Relaxed point defects in LiGa2HgZnNaS6 (C2)

Each is one defect in a periodic cell, named by the atoms that it adds and removes. Nearby atoms may have rearranged, and its site needn't be the most stable one. Unless it was free, the lattice is the bulk crystal's, which may come from another functional.

Li in place of one S atom (Ga8Hg4Li5Na4S23Zn4, charge -3), relaxed in r2SCAN:
48
Lattice="-2.9213 -8.0559 5.625 2.9213 -8.0559 -5.625 11.6087 0 0.001" pbc="T T T"
S 7.07 -8.23 -4.325
S 12.728 -8.168 -4.178
Na 3.138 -9.279 -2.916
Ga 11.578 -6.791 -2.78
Hg 5.787 -12.173 -2.745
Hg 11.665 -11.931 -2.675
Na 8.601 -9.468 -2.7
Ga 5.586 -6.587 -2.669
Hg 8.511 -4.071 -2.654
S 9.932 -13.578 -1.457
S 1.258 -5.427 -1.473
S 4.2 -13.657 -1.414
S 10.239 -7.956 -1.387
S 1.547 -10.597 -1.26
S 4.314 -3.261 -1.268
S 7.207 -10.931 -1.057
S 4.594 -8.104 -1.134
S 7.269 -5.623 -1.061
S 10.098 -2.884 -0.991
Li 11.184 -15.275 -0.291
Zn 11.527 -9.371 -0.092
Zn 3.115 -1.678 -0.078
Li 5.774 -14.976 0.026
Ga 8.718 -12.242 0.037
Li 2.846 -6.828 -0.048
Ga 11.573 -4.327 0.036
Ga 5.806 -4.272 0.052
Zn 8.539 -1.431 0.076
Ga 2.559 -12.26 0.24
Zn 5.836 -9.412 0.222
Li 8.753 -6.952 0.242
Li 2.659 -14.822 0.328
S 10.252 -10.974 1.035
S 1.444 -2.938 1.127
S 4.366 -10.905 1.216
S 7.126 -2.862 1.272
S 7.367 -13.538 1.422
S 1.237 -8.083 1.368
S 4.489 -5.607 1.459
S 10.273 -5.543 1.529
Hg 0.367 -13.581 1.59
S 7.2 -8.192 1.659
Ga 0.023 -6.906 2.822
Ga 5.758 -6.94 2.843
Na 8.862 -9.887 2.913
Na 2.753 -9.628 2.869
S 4.438 -8.13 4.231
S -1.258 -8.153 4.27

Li in place of one S atom (Ga8Hg4Li5Na4S23Zn4, charge +2, atomic moments summing to 0.5 μB), relaxed in r2SCAN:
48
Lattice="-2.9213 -8.0559 5.625 2.9213 -8.0559 -5.625 11.6087 0 0.001" pbc="T T T"
S 7.107 -8.233 -4.344
S 12.974 -8.202 -4.307
Na 8.806 -9.79 -3.009
Na 3.005 -9.741 -2.95
Ga 5.891 -6.975 -2.9
Ga 11.707 -7.014 -2.896
Hg 11.717 -11.966 -2.717
Hg 5.829 -11.905 -2.663
S 10.424 -8.258 -1.552
S 7.285 -5.679 -1.623
S 4.503 -8.082 -1.528
S 4.29 -13.576 -1.439
S 9.871 -13.563 -1.414
S 1.376 -5.667 -1.427
S 10.295 -2.857 -1.235
S 1.546 -10.906 -1.064
S 7.295 -10.769 -1.043
Li 9.063 -6.868 -0.25
Li 3.204 -4.39 -0.249
Ga 11.647 -4.313 -0.139
Li 5.827 -15.003 -0.035
Li 11.489 -14.756 0.029
Ga 3.007 -12.305 0.005
Ga 8.661 -12.286 0.034
Zn 0.019 -9.41 0.034
Zn 5.742 -9.284 -0.039
Zn 8.774 -1.541 -0.015
Zn 2.473 -0.901 0.037
Li 2.82 -7.252 0.067
Ga 6.466 -5.416 0.462
S 1.672 -2.942 0.868
S 7.305 -3.334 1.012
S 10.088 -10.881 1.088
S 4.337 -10.811 1.157
S 6.994 -7.634 1.311
S 7.432 -13.683 1.385
S 1.71 -13.594 1.397
S 10.402 -5.503 1.355
S 4.37 -5.632 1.452
S 1.285 -8.294 1.616
Na 8.616 -9.353 2.626
Hg 5.938 -12.002 2.652
Hg 0.099 -11.93 2.737
Ga 0.036 -6.839 2.773
Ga 5.599 -6.944 3.04
Na 2.642 -10.078 3.154
S -1.514 -7.806 4.107
S 4.416 -8.366 4.25

Li in place of one S atom (Ga8Hg4Li5Na4S23Zn4, charge -2, atomic moments summing to 0.6 μB), loosely relaxed in r2SCAN:
48
Lattice="-2.9213 -8.0559 5.625 2.9213 -8.0559 -5.625 11.6087 0 0.001" pbc="T T T"
S 6.94 -8.104 -4.178
S 12.761 -8.098 -4.186
Hg 3.572 -5.475 -3.75
Na 3.074 -9.309 -2.92
Na 8.615 -9.504 -2.779
Hg 11.652 -11.957 -2.717
Ga 11.563 -6.818 -2.738
Hg 8.608 -4.03 -2.7
Ga 5.58 -6.842 -2.578
S 9.953 -13.581 -1.464
S 1.258 -5.452 -1.452
S 4.184 -13.638 -1.442
S 10.212 -8.012 -1.38
S 1.505 -10.6 -1.282
S 7.137 -5.611 -1.227
S 4.265 -3.129 -1.215
S 7.27 -10.944 -1.053
S 4.552 -8.213 -1.101
S 10.126 -2.869 -1.017
Li 11.234 -15.168 -0.223
Zn 11.481 -9.432 -0.055
Li 5.761 -14.927 0.027
Li 2.807 -6.854 -0.023
Ga 11.575 -4.327 0.036
Ga 5.76 -4.243 0.015
Zn 2.988 -1.606 -0.023
Ga 8.746 -12.287 0.062
Li 8.684 -6.913 0.144
Zn 8.588 -1.387 0.052
Li 2.673 -14.737 0.232
Ga 2.563 -12.199 0.156
Zn 5.888 -9.484 0.23
S 10.347 -11.134 1.105
S 4.352 -10.92 1.201
S 1.427 -2.948 1.171
S 7.157 -2.868 1.192
S 7.362 -13.568 1.436
S 1.199 -8.116 1.372
S 4.503 -5.613 1.433
S 10.243 -5.557 1.489
S 7.211 -8.186 1.618
Ga 0.003 -6.899 2.797
Ga 5.777 -6.947 2.83
Na 8.908 -9.861 2.874
Na 2.767 -9.611 2.859
Hg 2.921 -4.125 2.881
S 4.443 -8.107 4.228
S -1.287 -8.104 4.296

Li in place of one Ga atom (Ga7Hg4Li5Na4S24Zn4, charge -2), relaxed in r2SCAN:
48
Lattice="-2.9213 -8.0559 5.625 2.9213 -8.0559 -5.625 11.6087 0 0.001" pbc="T T T"
S 12.875 -8.19 -4.292
S 7.189 -8.085 -4.206
Na 2.912 -9.669 -2.9
Hg 5.79 -11.94 -2.831
Na 8.716 -9.655 -2.791
Ga 11.696 -6.978 -2.818
Ga 5.844 -6.942 -2.817
Hg 2.844 -4.203 -2.688
S 4.192 -13.651 -1.451
S 10 -13.664 -1.406
S 4.54 -8.173 -1.448
S 10.344 -8.162 -1.43
S 1.376 -5.748 -1.445
S 7.116 -5.6 -1.422
S 1.444 -10.993 -1.127
S 7.289 -11.004 -1.053
S 4.407 -2.939 -1.119
S 10.108 -2.903 -1.066
Zn 8.658 -1.424 -0.1
Li 11.609 -15.034 -0.005
Li 5.804 -14.894 -0.005
Ga 2.88 -12.404 -0.046
Zn -0.002 -9.457 0.004
Zn 5.802 -9.453 0.001
Li 2.896 -6.965 -0.022
Li 8.705 -6.965 0.012
Li 11.601 -4.422 0.004
Ga 5.808 -4.338 0.006
Ga 8.729 -12.404 0.052
Zn 2.952 -1.426 0.098
S 4.333 -11.017 1.056
S 10.179 -11.009 1.135
S 1.513 -2.918 1.063
S 7.221 -2.949 1.126
S 1.607 -13.667 1.408
S 7.419 -13.661 1.449
S 1.265 -8.158 1.431
S 7.067 -8.17 1.441
S 10.224 -5.756 1.447
S 4.492 -5.603 1.42
Hg 8.783 -4.201 2.717
Hg 5.837 -11.952 2.838
Na 2.898 -9.657 2.778
Ga -0.084 -6.973 2.822
Ga 5.768 -6.941 2.815
Na 8.702 -9.665 2.883
S 4.422 -8.087 4.201
S -1.263 -8.194 4.288

Li in place of one Ga atom (Ga7Hg4Li5Na4S24Zn4, charge -1, atomic moments summing to 0.7 μB), relaxed in r2SCAN:
48
Lattice="-2.9213 -8.0559 5.625 2.9213 -8.0559 -5.625 11.6087 0 0.001" pbc="T T T"
S 12.869 -8.182 -4.309
S 7.188 -8.075 -4.216
Na 2.914 -9.684 -2.916
Hg 5.8 -11.944 -2.814
Na 8.715 -9.647 -2.801
Ga 11.694 -6.983 -2.811
Ga 5.839 -6.95 -2.819
Hg 2.855 -4.221 -2.703
S 4.199 -13.641 -1.454
S 4.533 -8.182 -1.455
S 9.994 -13.663 -1.387
S 10.352 -8.173 -1.428
S 1.381 -5.747 -1.442
S 7.112 -5.623 -1.402
S 1.454 -10.998 -1.132
S 4.413 -2.94 -1.134
S 10.085 -2.888 -1.102
S 7.29 -10.995 -1.046
Zn 8.637 -1.442 -0.076
Li 0.013 -15.025 -0.006
Li 5.812 -14.886 0.003
Ga 2.886 -12.403 -0.039
Zn -0.001 -9.487 0
Zn 5.787 -9.461 0.003
Li 2.921 -6.962 -0.024
Li 8.725 -6.977 0.016
Li 11.61 -4.412 -0.014
Ga 5.807 -4.333 0.006
Ga 8.723 -12.398 0.07
Zn 2.981 -1.422 0.08
S 1.546 -2.934 1.039
S 4.331 -11.015 1.072
S 10.18 -11.01 1.148
S 7.229 -2.962 1.135
S 1.609 -13.669 1.405
S 7.04 -8.153 1.442
S 1.249 -8.126 1.396
S 10.227 -5.726 1.436
S 4.487 -5.595 1.429
S 7.417 -13.659 1.464
Na 2.878 -9.632 2.76
Ga -0.076 -6.953 2.82
Ga 5.76 -6.932 2.846
Hg 8.771 -4.219 2.75
Hg 5.785 -12.014 2.855
Na 8.715 -9.642 2.869
S 4.416 -8.097 4.212
S -1.254 -8.183 4.282

Hg in place of one S atom (Ga8Hg5Li4Na4S23Zn4, charge +2), relaxed in r2SCAN:
48
Lattice="-2.9213 -8.0559 5.625 2.9213 -8.0559 -5.625 11.6087 0 0.001" pbc="T T T"
S 7.059 -8.198 -4.216
S 12.949 -8.166 -4.165
Ga 5.963 -6.657 -3.131
Na 8.712 -9.648 -2.799
Ga 11.616 -6.995 -2.801
Hg 8.88 -4.12 -2.788
Na 3.148 -9.372 -2.685
S 10.066 -13.749 -1.51
S 7.084 -5.563 -1.466
S 4.172 -13.744 -1.429
S 10.312 -8.159 -1.413
S 1.252 -5.557 -1.433
S 7.315 -11.183 -1.188
S 1.536 -10.91 -1.216
S 4.316 -2.907 -1.093
S 10.191 -2.863 -1.114
Hg 4.922 -7.786 -0.879
Ga 2.865 -12.382 -0.126
Zn 11.603 -9.503 -0.063
Li 8.739 -6.943 -0.068
Li 5.797 -15.053 -0.038
Li 11.554 -15.043 -0.022
Ga 8.765 -12.558 -0.046
Ga 5.78 -4.254 -0.009
Ga 11.553 -4.302 0.012
Zn 2.804 -1.415 -0.028
Zn 8.723 -1.383 0.036
Li 2.449 -6.608 0.327
Zn 6.117 -10.082 0.365
S 10.142 -11.071 1.006
S 1.386 -2.922 1.148
S 7.24 -2.929 1.095
S 4.291 -11.103 1.162
S 1.513 -13.583 1.332
S 7.005 -8.196 1.26
S 4.509 -5.668 1.348
S 7.397 -13.75 1.38
S 1.208 -8.231 1.441
S 10.264 -5.627 1.389
Na 8.728 -9.633 2.705
Na 2.885 -9.642 2.825
Ga -0.086 -7.004 2.796
Ga 5.778 -7.017 2.807
Hg 2.787 -4.17 2.781
Hg 8.737 -4.05 2.78
Hg -0.098 -12.006 2.851
S -1.379 -8.153 4.213
S 4.513 -8.174 4.213

Hg in place of one S atom (Ga8Hg5Li4Na4S23Zn4, charge -2), loosely relaxed in r2SCAN:
48
Lattice="-2.9213 -8.0559 5.625 2.9213 -8.0559 -5.625 11.6087 0 0.001" pbc="T T T"
S 12.943 -8.212 -4.224
S 7.233 -7.691 -4.065
Na 8.573 -9.695 -3.076
Na 3.047 -9.739 -2.916
Ga 11.593 -7.024 -2.865
Hg 8.74 -4.196 -2.799
Ga 5.821 -6.761 -2.65
Hg 11.747 -12.205 -2.619
S 10.255 -8.272 -1.559
S 9.915 -13.763 -1.451
S 4.221 -13.723 -1.495
S 1.255 -5.707 -1.512
S 4.539 -8.155 -1.417
S 7.144 -11.033 -1.291
S 7.245 -5.662 -1.232
S 10.211 -2.973 -1.169
S 1.607 -10.998 -1.055
Hg 4.232 -2.559 -0.431
Ga 8.602 -12.379 -0.167
Zn 3.084 -0.438 -0.189
Li 5.908 -15.017 -0.117
Zn 11.524 -9.515 -0.087
Ga 11.599 -4.446 -0.103
Ga 2.968 -12.486 0.042
Zn 5.82 -9.514 -0.03
Li 8.724 -7.161 0.013
Li 2.843 -6.995 -0.042
Ga 5.847 -4.393 0.127
Zn 8.743 -1.573 0.08
Li 11.472 -14.741 0.186
S 10.04 -11.041 0.858
S 1.464 -3.073 0.911
S 4.381 -11.052 1.132
S 7.398 -13.703 1.316
S 10.243 -5.657 1.3
S 7.429 -3.089 1.292
S 1.185 -8.204 1.384
S 1.626 -13.577 1.511
S 7.15 -8.382 1.482
S 4.522 -5.9 1.484
Hg 2.895 -4.212 2.578
Ga -0.08 -6.901 2.706
Na 2.674 -9.861 2.816
Na 9 -9.754 2.901
Ga 5.788 -7.216 2.86
Hg 0.063 -11.626 2.966
S 4.475 -8.43 4.235
S -1.556 -7.717 4.197

Hg in place of one S atom (Ga8Hg5Li4Na4S23Zn4, charge -4), loosely relaxed in r2SCAN:
48
Lattice="-2.9213 -8.0559 5.625 2.9213 -8.0559 -5.625 11.6087 0 0.001" pbc="T T T"
S 7.146 -7.954 -4.239
S 12.833 -8.24 -3.963
Na 8.533 -9.77 -2.917
Hg 8.521 -4.279 -2.886
Na 3.054 -9.887 -2.719
Ga 5.887 -6.976 -2.707
Ga 11.51 -6.932 -2.71
Hg 11.635 -12.296 -2.515
S 4.303 -13.498 -1.494
S 10.219 -8.258 -1.408
S 4.602 -8.25 -1.356
S 1.194 -5.51 -1.426
S 7.065 -11.22 -1.268
S 7.342 -5.918 -1.27
S 9.863 -2.993 -1.296
S 9.994 -13.891 -1.245
S 1.491 -11.055 -0.944
Hg 4.252 -2.838 -0.368
Zn 2.74 -0.905 -0.184
Li 5.832 -14.951 -0.128
Ga 8.578 -12.384 -0.119
Ga 11.546 -4.062 -0.148
Zn 5.947 -9.638 0.013
Zn 11.521 -9.496 0.047
Li 3.002 -6.873 0.04
Ga 2.921 -12.555 0.064
Ga 5.973 -4.601 0.097
Li -0.034 -15.188 0.215
Li 8.835 -7.14 0.232
Zn 8.693 -1.561 0.195
S 0.663 -1.976 0.371
S 9.99 -11.025 0.956
S 4.235 -11.011 1.151
S 10.393 -5.415 1.327
S 7.35 -13.724 1.375
S 1.291 -8.114 1.364
S 7.38 -3.149 1.351
S 1.64 -13.771 1.506
S 7.263 -8.517 1.576
S 4.764 -5.98 1.561
Hg 2.582 -4.051 1.756
Ga 0.121 -6.697 2.687
Hg 0.175 -11.715 2.878
Na 2.621 -9.807 2.932
Ga 5.907 -7.302 2.925
Na 9.018 -9.85 3.15
S -1.398 -7.645 3.98
S 4.468 -8.4 4.313

Hg in place of one S atom (Ga8Hg5Li4Na4S23Zn4, charge +1, atomic moments summing to 0.6 μB), relaxed in r2SCAN:
48
Lattice="-2.9213 -8.0559 5.625 2.9213 -8.0559 -5.625 11.6087 0 0.001" pbc="T T T"
S 7.069 -8.137 -4.254
S 12.951 -8.137 -4.208
Ga 5.73 -6.828 -3.019
Na 8.662 -9.612 -2.807
Na 3.112 -9.429 -2.793
Ga 11.64 -6.973 -2.816
Hg 8.853 -4.251 -2.669
S 4.179 -13.719 -1.459
S 10.044 -13.687 -1.518
S 10.324 -8.143 -1.44
S 7.062 -5.634 -1.446
S 1.285 -5.548 -1.449
S 1.562 -10.885 -1.221
S 7.274 -11.091 -1.118
S 4.362 -2.91 -1.126
S 10.197 -2.875 -1.09
Hg 4.696 -7.975 -0.843
Li 11.547 -15.009 -0.076
Ga 2.88 -12.381 -0.107
Zn 11.612 -9.485 -0.085
Li 8.711 -6.95 -0.059
Li 5.786 -15.005 -0.023
Ga 8.755 -12.484 -0.044
Ga 5.823 -4.28 -0.041
Ga 11.586 -4.298 0.011
Zn 2.88 -1.398 -0.038
Zn 8.713 -1.377 0.021
Li 2.463 -6.603 0.341
Zn 5.961 -9.963 0.402
S 10.173 -11.042 1.003
S 1.457 -2.945 1.118
S 7.229 -2.903 1.101
S 1.489 -13.595 1.241
S 4.302 -11.219 1.258
S 4.524 -5.659 1.338
S 7.428 -13.722 1.381
S 1.201 -8.215 1.436
S 7.092 -8.214 1.358
S 10.274 -5.618 1.38
Na 8.758 -9.701 2.745
Hg 0.016 -12.06 2.779
Na 2.92 -9.61 2.79
Ga -0.089 -6.993 2.799
Ga 5.806 -7.007 2.789
Hg 2.861 -4.15 2.806
Hg 8.752 -4.012 2.776
S -1.366 -8.164 4.209
S 4.518 -8.136 4.212

Hg in place of one S atom (Ga8Hg5Li4Na4S23Zn4, charge -1, atomic moments summing to 0.6 μB), loosely relaxed in r2SCAN:
48
Lattice="-2.9213 -8.0559 5.625 2.9213 -8.0559 -5.625 11.6087 0 0.001" pbc="T T T"
S 12.971 -8.172 -4.221
S 7.035 -8.073 -4.234
Na 8.682 -9.663 -2.952
Na 2.984 -9.723 -2.853
Ga 11.664 -6.937 -2.866
Hg 8.747 -4.186 -2.774
Ga 5.827 -6.906 -2.739
Hg 11.757 -12.205 -2.605
S 4.232 -13.685 -1.457
S 10.337 -8.166 -1.544
S 1.322 -5.574 -1.523
S 9.935 -13.749 -1.42
S 4.517 -8.161 -1.403
S 7.161 -11.003 -1.26
S 7.297 -5.788 -1.329
S 10.185 -2.944 -1.135
S 1.585 -10.998 -1.01
Hg 4.269 -2.891 -0.634
Ga 8.591 -12.39 -0.156
Zn 11.593 -9.437 -0.1
Li 2.877 -6.924 -0.054
Ga 11.618 -4.376 -0.104
Zn 2.641 -0.982 -0.083
Li 5.802 -15.058 -0.045
Zn 5.8 -9.5 -0.015
Ga 2.974 -12.463 0.078
Li 8.799 -7.128 0.064
Ga 6.016 -4.491 0.128
Zn 8.739 -1.513 0.099
Li -0.061 -14.772 0.157
S 9.972 -10.905 0.785
S 1.479 -2.959 0.957
S 4.404 -11.045 1.153
S 7.391 -13.699 1.33
S 7.435 -3.091 1.289
S 1.241 -8.143 1.383
S 10.32 -5.603 1.351
S 1.645 -13.568 1.549
S 7.102 -8.296 1.462
S 4.553 -5.823 1.48
Hg 2.923 -4.175 2.638
Hg -0.054 -11.47 2.759
Na 2.748 -9.778 2.776
Na 8.832 -9.737 2.826
Ga -0.027 -6.9 2.76
Ga 5.774 -7.171 2.889
S -1.552 -7.824 4.142
S 4.455 -8.371 4.274

Hg in place of one S atom (Ga8Hg5Li4Na4S23Zn4, charge -3, atomic moments summing to 0.6 μB), loosely relaxed in r2SCAN:
48
Lattice="-2.9213 -8.0559 5.625 2.9213 -8.0559 -5.625 11.6087 0 0.001" pbc="T T T"
S 7.098 -8.087 -4.306
S 12.872 -8.254 -3.973
Hg 8.497 -4.293 -2.917
Na 8.593 -9.746 -2.842
Ga 5.849 -7.031 -2.753
Na 3.071 -9.957 -2.738
Ga 11.568 -6.931 -2.719
Hg 11.653 -12.311 -2.519
S 4.288 -13.502 -1.47
S 4.59 -8.289 -1.381
S 10.259 -8.204 -1.397
S 1.251 -5.504 -1.424
S 10.002 -13.881 -1.257
S 7.293 -5.922 -1.319
S 9.837 -3.02 -1.313
S 7.108 -11.215 -1.225
S 1.477 -11.045 -0.944
Hg 4.198 -3.009 -0.41
Ga 11.512 -4.109 -0.204
Zn 2.647 -0.953 -0.193
Li 5.832 -14.952 -0.117
Ga 8.599 -12.414 -0.091
Zn 5.943 -9.633 0.012
Zn 11.558 -9.456 0.038
Li 3.008 -6.914 0.022
Ga 2.906 -12.526 0.075
Li -0.036 -15.132 0.229
Li 8.825 -7.108 0.209
Ga 6.032 -4.61 0.161
Zn 8.715 -1.549 0.178
S 0.668 -2.055 0.352
S 9.973 -10.963 0.947
S 4.238 -10.992 1.141
S 10.4 -5.422 1.327
S 7.371 -13.739 1.394
S 1.32 -8.118 1.395
S 7.391 -3.141 1.351
S 4.757 -5.965 1.54
S 1.619 -13.706 1.562
S 7.247 -8.475 1.551
Hg 2.697 -3.922 1.936
Ga 0.126 -6.702 2.691
Hg 0.042 -11.566 2.848
Ga 5.898 -7.29 2.916
Na 2.668 -9.818 2.955
Na 8.932 -9.804 3.135
S -1.408 -7.649 3.98
S 4.477 -8.382 4.318

Hg in place of one Na atom (Ga8Hg5Li4Na3S24Zn4, charge +1), relaxed in r2SCAN:
48
Lattice="-2.9213 -8.0559 5.625 2.9213 -8.0559 -5.625 11.6087 0 0.001" pbc="T T T"
S 7.097 -8.142 -4.217
S 12.932 -8.145 -4.203
Ga 5.806 -6.92 -2.875
Na 8.713 -9.632 -2.813
Hg 2.92 -9.54 -2.809
Ga 11.633 -6.92 -2.757
Hg 8.726 -4.118 -2.81
Hg 2.922 -4.027 -2.811
S 4.214 -13.698 -1.423
S 10.018 -13.697 -1.418
S 4.512 -8.14 -1.421
S 10.339 -8.142 -1.416
S 1.328 -5.576 -1.382
S 7.067 -5.615 -1.428
S 1.501 -10.979 -1.176
S 7.279 -11.006 -1.1
S 10.183 -2.941 -1.114
S 4.316 -2.945 -1.043
Li 0.035 -14.993 -0.038
Li 5.815 -15.002 0.012
Ga 2.941 -12.392 -0.026
Ga 8.733 -12.39 -0.01
Zn 5.808 -9.518 0.015
Zn 0.031 -9.42 -0.014
Li 2.868 -6.935 0.023
Li 8.691 -6.942 -0.023
Ga 5.785 -4.336 0.013
Ga 11.576 -4.336 0.025
Zn 8.708 -1.464 -0.01
Zn 2.872 -1.373 0.015
S 10.211 -11.006 1.046
S 4.34 -11.005 1.114
S 7.241 -2.957 1.108
S 1.41 -2.931 1.185
S 7.448 -13.676 1.419
S 1.577 -13.637 1.374
S 1.313 -8.171 1.428
S 7.069 -8.149 1.369
S 4.496 -5.649 1.414
S 10.3 -5.648 1.416
Na 8.698 -9.665 2.738
Ga -0.007 -6.995 2.811
Ga 5.799 -6.994 2.813
Hg 2.944 -4.168 2.845
Hg 8.671 -4.159 2.79
Na 2.9 -9.663 2.879
S -1.324 -8.176 4.192
S 4.531 -8.152 4.254

Hg in place of one Li atom (Ga8Hg5Li3Na4S24Zn4, charge +1), relaxed in r2SCAN:
48
Lattice="-2.9213 -8.0559 5.625 2.9213 -8.0559 -5.625 11.6087 0 0.001" pbc="T T T"
S 7.099 -8.131 -4.229
S 12.854 -8.262 -4.149
Na 2.957 -9.694 -2.772
Na 8.703 -9.641 -2.825
Ga 5.826 -6.983 -2.791
Ga 11.594 -6.926 -2.783
Hg 8.708 -4.095 -2.815
Hg 2.849 -4.003 -2.752
S 9.989 -13.612 -1.476
S 4.186 -13.673 -1.412
S 10.322 -8.156 -1.424
S 4.51 -8.139 -1.406
S 1.314 -5.624 -1.409
S 7.115 -5.619 -1.423
S 1.45 -10.993 -1.081
S 7.26 -10.989 -1.098
S 10.171 -2.962 -1.105
S 4.384 -2.949 -1.092
Zn 8.664 -1.467 -0.06
Hg 0.004 -15.117 0.003
Li 5.803 -14.996 -0.009
Ga 2.916 -12.364 -0.007
Ga 8.693 -12.37 0.007
Zn 5.8 -9.446 -0.001
Zn 11.607 -9.435 0.001
Li 2.904 -6.95 0.009
Li 8.703 -6.946 -0.023
Ga 5.8 -4.372 -0.001
Ga 11.607 -4.349 0.003
Zn 2.941 -1.467 0.058
S 4.355 -10.993 1.102
S 10.163 -11.003 1.084
S 1.444 -2.97 1.107
S 7.227 -2.953 1.092
S 7.416 -13.679 1.407
S 1.283 -8.149 1.417
S 7.096 -8.134 1.391
S 4.488 -5.624 1.419
S 10.288 -5.622 1.408
S 1.62 -13.607 1.474
Na 8.642 -9.696 2.756
Na 2.896 -9.64 2.815
Ga 5.784 -6.985 2.784
Ga 0.008 -6.924 2.78
Hg 2.908 -4.094 2.827
Hg 8.757 -3.995 2.763
S -1.25 -8.266 4.139
S 4.509 -8.137 4.217

Hg in place of one Ga atom (Ga7Hg5Li4Na4S24Zn4, charge -1), loosely relaxed in r2SCAN:
48
Lattice="-2.9213 -8.0559 5.625 2.9213 -8.0559 -5.625 11.6087 0 0.001" pbc="T T T"
S 12.866 -8.205 -4.305
S 7.219 -8.084 -4.2
Ga 11.664 -7.008 -2.85
Hg 5.868 -12.05 -2.78
Na 8.736 -9.66 -2.787
Na 2.869 -9.592 -2.808
Ga 5.851 -6.955 -2.83
Hg 2.922 -4.15 -2.786
S 4.188 -13.657 -1.459
S 1.49 -5.814 -1.54
S 9.987 -13.689 -1.388
S 4.561 -8.153 -1.435
S 10.343 -8.143 -1.418
S 7.116 -5.604 -1.43
S 10.058 -2.789 -1.214
S 1.437 -10.997 -1.116
S 4.39 -2.953 -1.108
S 7.313 -10.991 -1.033
Zn 8.607 -1.4 -0.082
Li 11.609 -15.045 -0.007
Li 5.804 -14.892 -0.008
Ga 2.885 -12.404 -0.049
Zn 5.802 -9.461 -0.001
Zn -0.001 -9.45 0.003
Li 2.943 -6.992 0.009
Li 8.66 -6.988 -0.024
Hg 0 -4.427 0.02
Ga 5.807 -4.349 0
Ga 8.727 -12.407 0.056
Zn 3.006 -1.403 0.084
S 4.309 -10.997 1.041
S 10.186 -11.013 1.123
S 7.23 -2.961 1.111
S 1.568 -2.796 1.23
S 1.619 -13.692 1.384
S 7.053 -8.151 1.424
S 1.267 -8.139 1.416
S 4.493 -5.61 1.42
S 7.414 -13.663 1.455
S 10.104 -5.821 1.547
Hg 5.768 -12.043 2.793
Na 2.876 -9.658 2.781
Na 8.739 -9.599 2.796
Ga 5.763 -6.957 2.822
Hg 8.695 -4.139 2.81
Ga -0.058 -7.009 2.851
S 4.398 -8.086 4.193
S -1.257 -8.216 4.301

Zn in place of one S atom (Ga8Hg4Li4Na4S23Zn5, charge +2), relaxed in r2SCAN:
48
Lattice="-2.9213 -8.0559 5.625 2.9213 -8.0559 -5.625 11.6087 0 0.001" pbc="T T T"
S 6.976 -8.147 -4.19
S 12.998 -8.189 -4.131
Ga 5.65 -6.941 -2.853
Na 8.657 -9.564 -2.808
Ga 11.642 -6.993 -2.808
Hg 8.882 -4.145 -2.814
Na 3.246 -9.244 -2.516
S 10.088 -13.771 -1.56
S 1.252 -5.52 -1.456
S 7.09 -5.527 -1.473
S 4.159 -13.817 -1.425
S 10.338 -8.163 -1.426
S 7.324 -11.247 -1.273
S 1.588 -10.952 -1.206
S 4.301 -2.896 -1.091
S 10.185 -2.845 -1.144
Zn 5.363 -7.31 -0.479
Ga 8.791 -12.59 -0.08
Ga 2.831 -12.496 -0.077
Zn 11.622 -9.54 -0.098
Li 8.773 -6.875 -0.139
Ga 5.854 -4.176 -0.056
Li 5.756 -15.084 0.021
Li 11.564 -15.075 -0.039
Ga 11.544 -4.28 -0.013
Zn 2.812 -1.393 -0.002
Zn 8.758 -1.374 0.058
Zn 6.082 -10.206 0.277
Li 2.403 -6.56 0.326
S 10.129 -11.074 0.97
S 4.265 -11.148 1.144
S 6.879 -8.226 1.119
S 7.238 -2.862 1.143
S 4.551 -5.716 1.234
S 1.332 -2.875 1.16
S 7.422 -13.763 1.357
S 1.475 -13.667 1.361
S 1.226 -8.248 1.403
S 10.278 -5.63 1.37
Na 8.685 -9.623 2.624
Hg -0.028 -12.04 2.776
Na 2.893 -9.651 2.819
Ga -0.093 -7.051 2.764
Ga 5.749 -7.011 2.813
Hg 2.619 -4.123 2.827
Hg 8.789 -4.011 2.75
S -1.394 -8.204 4.163
S 4.52 -8.183 4.222

Zn in place of one S atom (Ga8Hg4Li4Na4S23Zn5, charge +4), loosely relaxed in r2SCAN:
48
Lattice="-2.9213 -8.0559 5.625 2.9213 -8.0559 -5.625 11.6087 0 0.001" pbc="T T T"
S 7.1 -8.196 -4.338
S 12.997 -8.242 -4.324
Na 8.782 -9.765 -3.033
Ga 11.626 -7.153 -2.981
Na 3.013 -9.803 -2.939
Ga 5.913 -7.023 -2.827
Hg 11.727 -11.902 -2.729
Hg 5.842 -11.981 -2.337
S 7.276 -5.681 -1.597
S 10.415 -8.267 -1.513
S 4.495 -8.136 -1.52
S 4.217 -13.579 -1.41
S 9.86 -13.509 -1.394
S 1.367 -5.626 -1.402
S 10.236 -2.783 -1.31
S 1.519 -10.892 -1.037
S 7.357 -10.669 -0.977
Li 9.058 -6.836 -0.25
Ga 11.542 -4.18 -0.173
Li 5.806 -14.962 -0.001
Li 11.48 -14.8 -0.038
Ga 2.971 -12.258 0.031
Zn 5.725 -9.28 0.015
Zn 8.731 -1.572 -0.002
Zn 2.493 -0.81 0.008
Ga 8.64 -12.265 0.068
Zn 0.05 -9.396 0.059
Zn 2.826 -4.756 0.132
Li 2.962 -7.55 0.197
Ga 6.49 -5.372 0.48
S 1.693 -2.925 0.811
S 7.306 -3.301 1.031
S 10.083 -10.856 1.135
S 4.311 -10.801 1.185
S 6.947 -7.58 1.344
S 10.393 -5.444 1.318
S 7.435 -13.676 1.419
S 1.723 -13.634 1.435
S 4.387 -5.526 1.484
S 1.271 -8.297 1.667
Hg -0.237 -12.512 2.322
Na 8.584 -9.305 2.594
Hg 5.878 -12.039 2.664
Ga -0.006 -6.807 2.73
Na 2.645 -10.068 3.194
Ga 5.693 -7.025 3.184
S -1.533 -7.786 4.068
S 4.373 -8.348 4.307
